In2TiFCl4 (P4/mmm)

In2TiFCl4 was modelled from Tl2TiFCl4 (P4/mmm; itself a constructed crystal) by replacing Tl by In.

Structure relaxed by HSE06 in the program VASP. Relaxed separately: r2SCAN (VASP), the machine-learned potential SevenNet-l3i5 and PBEsol (VASP).

Computing times, on virtual CPUs of a shared AMD EPYC server
Method | k-points | One run
HSE06 (VASP) | 2×2×3 | not given
PBEsol (VASP) | 6×6×10 | not given
r2SCAN (VASP) | 6×6×10 | not given
SevenNet-l3i5 | n/a | under 1 s on 1 CPU
PBEsol+DMFT (w2dynamics) | 10×4×4 | 14 min on 8 CPUs
One run is the wall time to compute the 8-atom cell from scratch, at fixed geometry with those k-points, plus any analysis of its bands, orbitals and charges, which differs between methods. Semilocal runs correct the energies, forces and stresses of HSE06 (VASP) for a coarse k-mesh, and a single run's time leaves them out. DMFT's k-points and times are for primitive cells, which can have fewer atoms, and one run covers its bands and all the iterations of its loop.

The HSE06 k-mesh is coarse, which can put its gap about 0.1 eV off. The density of states is a broadened average over interpolated bands, and can be 20% or more from the value at the Fermi level itself. The spins were started parallel, and another order may lie lower.

The crystal is tetragonal (P4/mmm). Its primitive cell in extended XYZ format, in Å:
8
Lattice="7.5565 0 0 0 7.5565 0 0 0 3.9479" pbc="T T T"
F 0 0 1.974
Cl 1.717 1.717 0
Cl 5.839 5.839 0
Cl 5.839 1.717 0
Cl 1.717 5.839 0
Ti 0 0 0
In 0 3.778 1.974
In 3.778 0 1.974

Property | Method and value
Band gap (eV) | HSE06 gives 1.87, r2SCAN gives 0.21, PBEsol gives 0.00
Formation energy (eV/atom) | HSE06 gives −1.684, r2SCAN gives −1.741, SevenNet-l3i5 gives −1.569, PBEsol gives −1.518
Spin moment per atom (μB) | HSE06 gives 0.12, r2SCAN gives 0.12, PBEsol gives 0.13
Volume per atom (Å³) | HSE06 gives 28.18, r2SCAN gives 27.26, SevenNet-l3i5 gives 27.85, PBEsol gives 25.68
Bulk modulus (GPa) | SevenNet-l3i5 gives 19
Density of states at E_F (states/eV per atom) | PBEsol gives 0.55

In HSE06 the valence edge is mainly Cl p, Ti d and In s; the conduction edge is mainly Ti d. Dynamical mean-field theory (PBEsol+DMFT in w2dynamics; U = 4.6 eV and J = 0.57 eV on Ti d; a static U of 4 eV on Cl p and 12 eV on F p) describes the paramagnet at 600 K. Such results depend on U and J, and a gap is typically 0.6 eV off. The paramagnet is an insulator, whose states are 84% Ti d just below the gap and 90% just above. It has a gap of about 1.2 eV and unscreened d moments of up to 1.0 μB.

At 0 K, SevenNet-l3i5 finds no imaginary vibration in a supercell of 16 atoms.